Relaxed point defects in LuTaO4 (P2/c)

Each is one defect in a periodic cell, named by the atoms that it adds and removes. Nearby atoms may have rearranged, and its site needn't be the most stable one. Unless it was free, the lattice is the bulk crystal's, which may come from another functional.

One interstitial H atom (HLu32O128Ta32, charge -1), relaxed in r2SCAN:
193
Lattice="-9.044 0 -10.3744 10.1082 -10.8529 -0.0358 -10.1082 -10.8529 0.0358" pbc="T T T"
O -10.383 -18.638 -10.355
O -10.392 -13.217 -10.36
O -5.337 -13.208 -10.372
O -10.39 -7.794 -10.351
O -5.333 -7.791 -10.368
O -15.442 -13.21 -10.343
O -15.445 -7.791 -10.337
O -10.384 -2.36 -10.34
O -12.887 -16.718 -9.871
O -7.84 -16.718 -9.885
O -17.948 -11.305 -9.857
O -12.9 -11.289 -9.885
O -7.844 -11.302 -9.879
O -2.788 -11.295 -9.901
O -12.898 -5.872 -9.862
O -7.841 -5.877 -9.875
Ta -6.652 -17.921 -9.081
Lu -9.184 -15.015 -9.062
Lu -4.115 -15.019 -9.098
Ta -11.724 -12.508 -9.083
Ta -6.65 -12.498 -9.071
Ta -1.595 -12.495 -9.099
Lu -14.238 -9.606 -9.061
Lu -9.184 -9.607 -9.07
Lu -4.12 -9.596 -9.095
Lu 0.935 -9.607 -9.116
Ta -11.701 -7.067 -9.065
Ta -6.644 -7.073 -9.075
Ta -1.591 -7.068 -9.101
Lu -9.174 -4.168 -9.077
Lu -4.101 -4.171 -9.078
Ta -6.643 -1.646 -9.078
O -10.498 -16.718 -8.285
O -5.456 -16.722 -8.28
O -10.547 -11.279 -8.274
O -5.46 -11.292 -8.277
O -0.405 -11.293 -8.293
O -10.511 -5.869 -8.257
O -5.446 -5.878 -8.274
O -15.552 -11.31 -8.232
O -13.108 -13.306 -7.92
O -5.599 -19.35 -7.772
O -7.965 -18.639 -7.794
O -5.586 -13.922 -7.776
O -0.543 -13.924 -7.787
O -7.957 -13.208 -7.763
O -2.906 -13.219 -7.809
O -5.601 -8.507 -7.771
O -0.541 -8.495 -7.79
O -13.018 -7.787 -7.778
O -7.964 -7.793 -7.788
O -2.904 -7.787 -7.807
O -5.628 -3.101 -7.794
O -7.971 -2.357 -7.789
O -10.647 -13.854 -7.734
O -10.647 -8.488 -7.745
O -8.103 -15.838 -7.287
O -3.048 -15.845 -7.306
O -13.157 -10.403 -7.272
O -8.122 -10.421 -7.278
O -3.048 -10.417 -7.308
O 2.002 -10.417 -7.325
O -8.107 -4.992 -7.281
O -3.032 -4.964 -7.259
Ta -6.913 -20.073 -6.48
Lu -9.46 -17.531 -6.477
Lu -4.385 -17.548 -6.491
Ta -6.893 -14.655 -6.477
Ta -1.854 -14.648 -6.501
Lu -9.503 -12.133 -6.477
Lu -4.381 -12.116 -6.494
Lu 0.673 -12.118 -6.51
Ta -11.967 -9.202 -6.464
Ta -6.918 -9.226 -6.483
Ta -1.855 -9.22 -6.5
Lu -9.435 -6.688 -6.472
Lu -4.373 -6.675 -6.484
Ta -6.906 -3.792 -6.481
Ta -11.976 -14.549 -6.418
Lu -14.403 -12.099 -6.429
H -12.22 -12.426 -6.017
O -5.704 -15.861 -5.682
O -0.663 -15.847 -5.692
O -5.723 -10.422 -5.68
O -0.666 -10.422 -5.695
O 4.384 -10.417 -5.722
O -5.733 -5.001 -5.662
O -0.7 -5.005 -5.737
O -10.802 -10.425 -5.647
O -3.174 -19.346 -5.21
O -5.863 -18.646 -5.165
O -3.163 -13.929 -5.212
O 1.882 -13.926 -5.225
O -5.825 -13.215 -5.174
O -0.802 -13.219 -5.191
O -8.231 -8.514 -5.186
O -3.173 -8.517 -5.21
O 1.881 -8.512 -5.221
O -5.867 -7.798 -5.168
O -0.809 -7.803 -5.184
O -5.851 -2.361 -5.176
O -8.131 -14.002 -5.121
O -10.913 -7.791 -5.148
O -3.164 -3.23 -5.067
O -10.67 -13.394 -4.972
O -8.378 -16.753 -4.692
O -3.308 -16.724 -4.707
O -8.38 -11.332 -4.693
O -3.31 -11.298 -4.707
O 1.738 -11.301 -4.718
O -8.373 -5.88 -4.676
O -3.36 -5.926 -4.661
O -13.547 -11.275 -4.553
Ta -2.096 -1.648 -4.041
Ta -2.121 -17.922 -3.895
Lu -4.65 -15.025 -3.893
Lu 0.411 -15.024 -3.906
Ta -7.177 -12.518 -3.885
Ta -2.119 -12.498 -3.905
Ta 2.939 -12.5 -3.921
Lu -9.717 -9.62 -3.863
Lu -4.656 -9.608 -3.889
Lu 0.403 -9.602 -3.903
Lu 5.441 -9.592 -3.913
Ta -7.184 -7.087 -3.877
Ta -2.131 -7.09 -3.891
Ta 2.925 -7.08 -3.911
Lu 0.39 -4.209 -3.909
Lu -4.676 -4.204 -3.845
O -5.987 -16.728 -3.083
O -0.93 -16.719 -3.092
O -11.061 -11.296 -3.089
O -5.984 -11.304 -3.083
O -0.93 -11.3 -3.093
O 4.095 -11.286 -3.098
O -0.945 -5.885 -3.084
O -6.006 -5.891 -3.049
O -1.077 -19.345 -2.584
O -3.441 -18.632 -2.609
O -6.114 -13.937 -2.567
O -1.066 -13.922 -2.593
O 3.979 -13.917 -2.592
O -8.458 -13.2 -2.552
O -3.433 -13.218 -2.624
O 1.618 -13.215 -2.623
O -6.135 -8.513 -2.566
O -1.079 -8.51 -2.577
O 3.97 -8.492 -2.585
O -8.5 -7.792 -2.584
O -3.446 -7.805 -2.594
O 1.605 -7.794 -2.619
O -3.391 -2.331 -2.618
O -1.046 -3.056 -2.547
O -3.575 -15.852 -2.111
O 1.471 -15.837 -2.109
O -8.646 -10.416 -2.082
O -3.581 -10.426 -2.102
O 1.464 -10.418 -2.108
O 6.489 -10.38 -2.092
O -3.586 -4.989 -2.078
O 1.484 -5.003 -2.097
Ta -2.395 -20.062 -1.29
Lu -4.923 -17.537 -1.283
Lu 0.135 -17.538 -1.3
Ta -7.442 -14.64 -1.269
Ta -2.386 -14.646 -1.313
Ta 2.659 -14.633 -1.303
Lu -9.998 -12.13 -1.298
Lu -4.925 -12.127 -1.297
Lu 0.138 -12.117 -1.302
Lu 5.213 -12.119 -1.341
Ta -7.453 -9.222 -1.276
Ta -2.397 -9.225 -1.291
Ta 2.657 -9.22 -1.302
Lu -4.915 -6.695 -1.275
Lu 0.131 -6.683 -1.294
Ta -2.385 -3.759 -1.309
O -1.193 -15.837 -0.491
O 3.851 -15.839 -0.505
O -6.259 -10.422 -0.475
O -1.196 -10.421 -0.494
O 3.85 -10.419 -0.502
O 8.903 -10.417 -0.527
O -1.205 -4.983 -0.49
O 3.861 -4.994 -0.506
O -3.707 -13.921 -0.056
O 1.344 -19.349 -0.021
O 1.341 -13.923 -0.009
O 6.398 -13.911 -0.041
O -3.709 -8.5 0.001
O 1.345 -8.502 -0.011
O 6.399 -8.487 -0.032
O 1.352 -3.086 -0.007
